Relaxed structures: CuSn with Au on 3 of 10 Cu sites and Ga on 2 of 10 Sn sites

The cell and atoms relaxed within their starting symmetry. The learned potential PET-MAD chose the sites of any additives.

The crystal (Au3Cu7Ga2Sn8), relaxed in r2SCAN:
{"group": "P-1", "cell": {"a": 6.6, "b": 7.17, "c": 8.807, "alpha": 66.02, "beta": 88.82, "gamma": 89.86}, "sites": [["Au", "1g", 0, 0.5, 0.5], ["Au", "2i", 0.1747, 0.087, 0.322], ["Cu", "1f", 0.5, 0, 0.5], ["Cu", "2i", 0.1132, 0.7971, 0.8968], ["Cu", "2i", 0.3039, 0.4036, 0.7068], ["Cu", "2i", 0.4016, 0.7019, 0.0974], ["Ga", "2i", 0.1762, 0.7711, 0.6155], ["Sn", "2i", 0.0433, 0.8181, 0.1876], ["Sn", "2i", 0.2476, 0.4181, 0.0023], ["Sn", "2i", 0.3631, 0.3834, 0.4025], ["Sn", "2i", 0.4503, 0.0224, 0.7982]]}
